Relaxed crystal structures

Pb5Zr3Ti2O15 (Cm), relaxed in r2SCAN:
{"group": "Cm", "cell": {"a": 17.286, "b": 5.779, "c": 7.194, "beta": 105.52}, "sites": [["Pb", "2a", 0, 0, 0], ["Pb", "2a", 0.1833, 0, 0.8013], ["Pb", "2a", 0.3999, 0, 0.6043], ["Pb", "2a", 0.5895, 0, 0.4035], ["Pb", "2a", 0.7812, 0, 0.1879], ["Zr", "2a", 0.3885, 0, 0.0543], ["Zr", "2a", 0.7892, 0, 0.6551], ["Zr", "2a", 0.9903, 0, 0.454], ["Ti", "2a", 0.1926, 0, 0.2646], ["Ti", "2a", 0.5919, 0, 0.8634], ["O", "2a", 0.0918, 0, 0.3165], ["O", "2a", 0.2809, 0, 0.1229], ["O", "2a", 0.4908, 0, 0.9157], ["O", "2a", 0.6837, 0, 0.729], ["O", "2a", 0.8813, 0, 0.5072], ["O", "4b", 0.0426, 0.2635, 0.6335], ["O", "4b", 0.1386, 0.2482, 0.021], ["O", "4b", 0.236, 0.2525, 0.4132], ["O", "4b", 0.3436, 0.2383, 0.8215], ["O", "4b", 0.4469, 0.2581, 0.2245]]}

Pb2CdTeO6 (C2/c), relaxed in r2SCAN:
{"group": "C2/c", "cell": {"a": 10.112, "b": 5.728, "c": 10.21, "beta": 107.28}, "sites": [["Pb", "8f", 0.1294, 0.2304, 0.6219], ["Cd", "4e", 0, 0.2552, 0.25], ["Te", "4c", 0.25, 0.25, 0], ["O", "8f", 0.0992, 0.1992, 0.0785], ["O", "8f", 0.1553, 0.05, 0.8493], ["O", "8f", 0.1642, 0.4733, 0.3998]]}

Pb5Zr2Ti3O15 (Pmm2), relaxed in r2SCAN:
{"group": "Pmm2", "cell": {"a": 3.986, "b": 19.749, "c": 4.356}, "sites": [["Pb", "1a", 0, 0, 0], ["Pb", "2g", 0, 0.2096, -0.0001], ["Pb", "2g", 0, 0.4034, -0.0016], ["Zr", "2h", 0.5, 0.1049, 0.4406], ["Ti", "1d", 0.5, 0.5, 0.447], ["Ti", "2h", 0.5, 0.3066, 0.4475], ["O", "1b", 0, 0.5, 0.3573], ["O", "1c", 0.5, 0, 0.3588], ["O", "1d", 0.5, 0.5, 0.8467], ["O", "2g", 0, 0.1051, 0.3404], ["O", "2g", 0, 0.3064, 0.3561], ["O", "2h", 0.5, 0.1039, 0.89], ["O", "2h", 0.5, 0.2108, 0.3495], ["O", "2h", 0.5, 0.3062, 0.8479], ["O", "2h", 0.5, 0.4034, 0.3455]]}

Pb2HgO2(SO4) (P-1), relaxed in r2SCAN:
{"group": "P-1", "cell": {"a": 6.486, "b": 7.091, "c": 7.804, "alpha": 97.35, "beta": 91.93, "gamma": 110.01}, "sites": [["Pb", "2i", 0.1776, 0.2522, 0.4271], ["Pb", "2i", 0.2114, 0.254, 0.8867], ["Hg", "2i", 0.324, 0.8008, 0.3438], ["S", "2i", 0.3011, 0.7345, 0.827], ["O", "2i", 0.0644, 0.8948, 0.3586], ["O", "2i", 0.1409, 0.5457, 0.7263], ["O", "2i", 0.1901, 0.8848, 0.8658], ["O", "2i", 0.375, 0.6815, -0.0087], ["O", "2i", 0.4119, 0.2826, 0.6593], ["O", "2i", 0.5076, 0.1812, 0.2734]]}

Pb2ZrTiO6 (P4mm), relaxed in r2SCAN:
{"group": "P4mm", "cell": {"a": 5.646, "c": 4.324}, "sites": [["Pb", "2c", 0.5, 0, 0], ["Zr", "1a", 0, 0, 0.4384], ["Ti", "1b", 0.5, 0.5, 0.4486], ["O", "1a", 0, 0, 0.8948], ["O", "1b", 0.5, 0.5, 0.8516], ["O", "4d", 0.2584, 0.2584, 0.3537]]}

Pb2ZrTiO6 (I4mm), relaxed in r2SCAN:
{"group": "I4mm", "cell": {"a": 5.679, "c": 8.428}, "sites": [["Pb", "4b", 0, 0.5, 0], ["Zr", "2a", 0, 0, 0.2235], ["Ti", "2a", 0, 0, 0.7208], ["O", "2a", 0, 0, 0.4527], ["O", "2a", 0, 0, 0.9351], ["O", "8c", 0.2573, 0.2573, 0.1829]]}

Pb2CdTeO6 (P21/c), relaxed in r2SCAN:
{"group": "P2_1/n", "cell": {"a": 5.704, "b": 5.995, "c": 8.284, "beta": 90.11}, "sites": [["Te", "2a", 0, 0, 0], ["Cd", "2d", 0, 0, 0.5], ["Pb", "4e", 0.504, 0.9585, 0.2385], ["O", "4e", 0.0673, 0.0387, 0.2284], ["O", "4e", 0.7207, 0.1834, 0.0201], ["O", "4e", 0.1928, 0.2562, 0.9528]]}
